Relaxed structures from a DFT study of CH2CH2CH2C adsorbed on Ir(111)

They can include metastable forms and reference structures, such as a clean host or a free molecule. Learned potentials proposed many of the starting structures, and made any amorphous part.

A slab (C4H6Ir96), relaxed in rev-vdW-DF2 with the first 64 atoms held:
106
Lattice="10.9144 0 0 -5.4572 9.4522 0 0 0 27.5" pbc="T T F"
Ir 1.364 0.788 6
Ir 4.093 0.788 6
Ir 6.822 0.788 6
Ir 9.55 0.788 6
Ir 0 3.151 6
Ir 2.729 3.151 6
Ir 5.457 3.151 6
Ir 8.186 3.151 6
Ir -1.364 5.514 6
Ir 1.364 5.514 6
Ir 4.093 5.514 6
Ir 6.822 5.514 6
Ir -2.729 7.877 6
Ir 0 7.877 6
Ir 2.729 7.877 6
Ir 5.457 7.877 6
Ir 0 0 8.228
Ir 2.729 0 8.228
Ir 5.457 0 8.228
Ir 8.186 0 8.228
Ir -1.364 2.363 8.228
Ir 1.364 2.363 8.228
Ir 4.093 2.363 8.228
Ir 6.822 2.363 8.228
Ir -2.729 4.726 8.228
Ir 0 4.726 8.228
Ir 2.729 4.726 8.228
Ir 5.457 4.726 8.228
Ir -4.093 7.089 8.228
Ir -1.364 7.089 8.228
Ir 1.364 7.089 8.228
Ir 4.093 7.089 8.228
Ir 0 1.575 10.456
Ir 2.729 1.575 10.456
Ir 5.457 1.575 10.456
Ir 8.186 1.575 10.456
Ir -1.364 3.938 10.456
Ir 1.364 3.938 10.456
Ir 4.093 3.938 10.456
Ir 6.822 3.938 10.456
Ir -2.729 6.301 10.456
Ir 0 6.301 10.456
Ir 2.729 6.301 10.456
Ir 5.457 6.301 10.456
Ir -4.093 8.665 10.456
Ir -1.364 8.665 10.456
Ir 1.364 8.665 10.456
Ir 4.093 8.665 10.456
Ir 1.364 0.788 12.684
Ir 4.093 0.788 12.684
Ir 6.822 0.788 12.684
Ir 9.55 0.788 12.684
Ir 0 3.151 12.684
Ir 2.729 3.151 12.684
Ir 5.457 3.151 12.684
Ir 8.186 3.151 12.684
Ir -1.364 5.514 12.684
Ir 1.364 5.514 12.684
Ir 4.093 5.514 12.684
Ir 6.822 5.514 12.684
Ir -2.729 7.877 12.684
Ir 0 7.877 12.684
Ir 2.729 7.877 12.684
Ir 5.457 7.877 12.684
Ir 0.004 0.013 14.915
Ir 2.73 0.001 14.904
Ir 8.19 0.001 14.898
Ir -1.336 2.359 14.926
Ir 1.352 2.356 14.914
Ir 4.093 2.361 14.896
Ir 6.831 2.363 14.897
Ir -2.721 4.732 14.892
Ir 0.001 4.721 14.877
Ir 2.728 4.73 14.888
Ir 5.459 4.726 14.901
Ir -4.092 7.095 14.9
Ir -1.359 7.075 14.904
Ir 1.364 7.07 14.913
Ir 4.098 7.095 14.898
Ir 0.003 9.443 14.896
Ir 2.757 1.562 17.082
Ir 5.468 1.565 17.078
Ir 8.174 1.565 17.077
Ir -1.413 3.913 17.126
Ir 1.448 3.904 17.113
Ir 4.107 3.933 17.081
Ir 6.834 3.927 17.079
Ir -2.76 6.32 17.078
Ir 2.78 6.316 17.083
Ir 5.467 6.297 17.082
Ir -1.341 8.648 17.086
Ir 1.367 8.649 17.084
Ir -4.076 8.657 17.082
Ir 4.095 8.661 17.078
Ir 0.009 6.314 17.194
Ir 0.013 1.551 17.252
C 0.029 4.628 18.348
C -0.095 1.719 19.389
H 9.747 1.706 19.642
H 0.345 0.774 19.743
H 1.678 2.885 19.844
C 0.035 4.301 19.809
C 0.601 2.889 20.083
H -0.994 4.386 20.202
H 0.648 5.049 20.343
H 0.52 2.717 21.174

A slab (C4H6Ir96), relaxed in rev-vdW-DF2 with the first 64 atoms held:
106
Lattice="10.9144 0 0 -5.4572 9.4522 0 0 0 27.5" pbc="T T F"
Ir 1.364 0.788 6
Ir 4.093 0.788 6
Ir 6.822 0.788 6
Ir 9.55 0.788 6
Ir 0 3.151 6
Ir 2.729 3.151 6
Ir 5.457 3.151 6
Ir 8.186 3.151 6
Ir -1.364 5.514 6
Ir 1.364 5.514 6
Ir 4.093 5.514 6
Ir 6.822 5.514 6
Ir -2.729 7.877 6
Ir 0 7.877 6
Ir 2.729 7.877 6
Ir 5.457 7.877 6
Ir 0 0 8.228
Ir 2.729 0 8.228
Ir 5.457 0 8.228
Ir 8.186 0 8.228
Ir -1.364 2.363 8.228
Ir 1.364 2.363 8.228
Ir 4.093 2.363 8.228
Ir 6.822 2.363 8.228
Ir -2.729 4.726 8.228
Ir 0 4.726 8.228
Ir 2.729 4.726 8.228
Ir 5.457 4.726 8.228
Ir -4.093 7.089 8.228
Ir -1.364 7.089 8.228
Ir 1.364 7.089 8.228
Ir 4.093 7.089 8.228
Ir 0 1.575 10.456
Ir 2.729 1.575 10.456
Ir 5.457 1.575 10.456
Ir 8.186 1.575 10.456
Ir -1.364 3.938 10.456
Ir 1.364 3.938 10.456
Ir 4.093 3.938 10.456
Ir 6.822 3.938 10.456
Ir -2.729 6.301 10.456
Ir 0 6.301 10.456
Ir 2.729 6.301 10.456
Ir 5.457 6.301 10.456
Ir -4.093 8.665 10.456
Ir -1.364 8.665 10.456
Ir 1.364 8.665 10.456
Ir 4.093 8.665 10.456
Ir 1.364 0.788 12.684
Ir 4.093 0.788 12.684
Ir 6.822 0.788 12.684
Ir 9.55 0.788 12.684
Ir 0 3.151 12.684
Ir 2.729 3.151 12.684
Ir 5.457 3.151 12.684
Ir 8.186 3.151 12.684
Ir -1.364 5.514 12.684
Ir 1.364 5.514 12.684
Ir 4.093 5.514 12.684
Ir 6.822 5.514 12.684
Ir -2.729 7.877 12.684
Ir 0 7.877 12.684
Ir 2.729 7.877 12.684
Ir 5.457 7.877 12.684
Ir 0.002 0.004 14.892
Ir -1.346 2.375 14.907
Ir 1.364 2.375 14.899
Ir 4.097 2.364 14.892
Ir 6.831 2.366 14.894
Ir -2.714 4.74 14.891
Ir 0.004 4.736 14.899
Ir 2.721 4.733 14.889
Ir 5.46 4.724 14.905
Ir -4.086 7.088 14.898
Ir -1.345 7.072 14.922
Ir 1.354 7.069 14.929
Ir 4.091 7.086 14.898
Ir 0.005 9.443 14.891
Ir -2.724 9.451 14.904
Ir 2.728 9.45 14.904
Ir 0.016 1.526 17.075
Ir 2.746 1.575 17.084
Ir 5.472 1.576 17.075
Ir 8.199 1.58 17.086
Ir 4.104 3.932 17.085
Ir 6.839 3.928 17.081
Ir -2.76 6.315 17.08
Ir 2.789 6.307 17.081
Ir 5.471 6.298 17.083
Ir -4.083 8.658 17.081
Ir -1.36 8.679 17.068
Ir 1.384 8.678 17.069
Ir 4.104 8.659 17.079
Ir -1.396 3.909 17.152
Ir 1.431 3.899 17.15
Ir 0.014 6.356 17.359
C 0.019 4.563 18.404
C 0.148 6.986 19.423
H 0.702 7.936 19.505
H -0.894 7.174 19.731
C 0.07 4.578 19.902
H 1.855 5.795 20.025
H 0.575 3.679 20.289
H -0.962 4.585 20.296
C 0.78 5.885 20.259
H 0.686 6.108 21.337

A slab (C4H6Ir96), relaxed in rev-vdW-DF2 with the first 64 atoms held:
106
Lattice="10.9144 0 0 -5.4572 9.4522 0 0 0 27.5" pbc="T T F"
Ir 1.364 0.788 6
Ir 4.093 0.788 6
Ir 6.822 0.788 6
Ir 9.55 0.788 6
Ir 0 3.151 6
Ir 2.729 3.151 6
Ir 5.457 3.151 6
Ir 8.186 3.151 6
Ir -1.364 5.514 6
Ir 1.364 5.514 6
Ir 4.093 5.514 6
Ir 6.822 5.514 6
Ir -2.729 7.877 6
Ir 0 7.877 6
Ir 2.729 7.877 6
Ir 5.457 7.877 6
Ir 0 0 8.228
Ir 2.729 0 8.228
Ir 5.457 0 8.228
Ir 8.186 0 8.228
Ir -1.364 2.363 8.228
Ir 1.364 2.363 8.228
Ir 4.093 2.363 8.228
Ir 6.822 2.363 8.228
Ir -2.729 4.726 8.228
Ir 0 4.726 8.228
Ir 2.729 4.726 8.228
Ir 5.457 4.726 8.228
Ir -4.093 7.089 8.228
Ir -1.364 7.089 8.228
Ir 1.364 7.089 8.228
Ir 4.093 7.089 8.228
Ir 0 1.575 10.456
Ir 2.729 1.575 10.456
Ir 5.457 1.575 10.456
Ir 8.186 1.575 10.456
Ir -1.364 3.938 10.456
Ir 1.364 3.938 10.456
Ir 4.093 3.938 10.456
Ir 6.822 3.938 10.456
Ir -2.729 6.301 10.456
Ir 0 6.301 10.456
Ir 2.729 6.301 10.456
Ir 5.457 6.301 10.456
Ir -4.093 8.665 10.456
Ir -1.364 8.665 10.456
Ir 1.364 8.665 10.456
Ir 4.093 8.665 10.456
Ir 1.364 0.788 12.684
Ir 4.093 0.788 12.684
Ir 6.822 0.788 12.684
Ir 9.55 0.788 12.684
Ir 0 3.151 12.684
Ir 2.729 3.151 12.684
Ir 5.457 3.151 12.684
Ir 8.186 3.151 12.684
Ir -1.364 5.514 12.684
Ir 1.364 5.514 12.684
Ir 4.093 5.514 12.684
Ir 6.822 5.514 12.684
Ir -2.729 7.877 12.684
Ir 0 7.877 12.684
Ir 2.729 7.877 12.684
Ir 5.457 7.877 12.684
Ir 0.006 0.002 14.906
Ir 8.184 0 14.91
Ir 6.826 2.349 14.908
Ir 1.367 2.353 14.908
Ir 4.081 2.362 14.869
Ir 9.551 2.357 14.89
Ir -2.718 4.723 14.905
Ir 0 4.726 14.905
Ir 2.729 4.724 14.901
Ir 5.464 4.718 14.898
Ir -4.079 7.092 14.892
Ir -1.352 7.106 14.92
Ir 1.363 7.081 14.87
Ir 4.094 7.088 14.9
Ir -2.704 9.446 14.92
Ir -0.001 9.446 14.915
Ir -0.005 1.572 17.083
Ir 2.752 1.581 17.073
Ir 5.463 1.609 17.137
Ir -1.357 3.916 17.079
Ir 1.378 3.929 17.083
Ir 4.111 3.924 17.07
Ir 6.836 3.981 17.09
Ir -2.714 6.294 17.078
Ir 0.032 6.289 17.07
Ir 2.732 6.304 17.074
Ir 5.471 6.293 17.076
Ir 1.408 8.636 17.149
Ir 4.155 8.633 17.09
Ir -4.078 8.656 17.08
Ir 8.204 1.563 17.23
Ir -1.363 8.653 17.264
C 6.755 0.748 18.427
C -1.166 8.629 19.399
H -0.63 7.699 19.65
H -2.205 8.517 19.745
C 6.443 0.589 19.88
H 4.395 1.298 19.852
C 4.931 0.368 20.111
H 1.568 9.195 20.288
H 6.764 1.496 20.422
H 4.786 0.216 21.198
